Relaxed structures from a DFT study of the gas-phase protolysis PtCl2(CO)2 + HCOOH → Pt(HCOO)Cl(CO)2 + HCl

They can include metastable forms and fragments. Learned potentials proposed many of the starting structures.

A free molecule (3 C, 1 Cl, 1 H, 4 O and 1 Pt atoms, singlet), relaxed in ωB97X-D3(BJ):
10
pbc="F F F"
Pt -0.342 -0.766 0.086
C -1.322 -1.821 -1.118
O -1.913 -2.472 -1.827
C -0.108 0.706 -1.175
O -0.214 1.266 -2.161
Cl -0.588 -2.462 1.603
O 0.691 0.253 1.477
C 1.13 1.411 1.139
H 1.692 1.932 1.937
O 0.975 1.952 0.04

The reactants' complex (3 C, 2 Cl, 2 H, 4 O and 1 Pt atoms, singlet), relaxed in ωB97X-D3(BJ):
12
pbc="F F F"
Pt -1.25 0.903 -0.006
C -2.717 -0.165 -0.563
O -3.601 -0.801 -0.861
C -0.303 0.9 -1.675
O 0.26 0.936 -2.65
Cl 0.477 2.196 0.8
Cl -2.279 0.939 2.031
O 1.172 -1.167 -0.552
C 1.909 -1.347 0.39
H 2.45 -2.297 0.568
O 2.189 -0.466 1.34
H 1.694 0.37 1.178

The products' complex (3 C, 2 Cl, 2 H, 4 O and 1 Pt atoms, singlet), relaxed in ωB97X-D3(BJ):
12
pbc="F F F"
Pt 0.026 -1.112 -0.064
C -1.232 -2.023 -1.142
O -2.005 -2.57 -1.755
C 0.563 0.126 -1.44
O 0.881 0.792 -2.293
Cl -0.576 -2.556 1.589
Cl -2.167 1.658 -0.407
O 1.317 -0.292 1.239
C 1.368 0.997 1.342
H 2.083 1.33 2.121
O 0.736 1.809 0.674
H -0.994 1.839 0.137
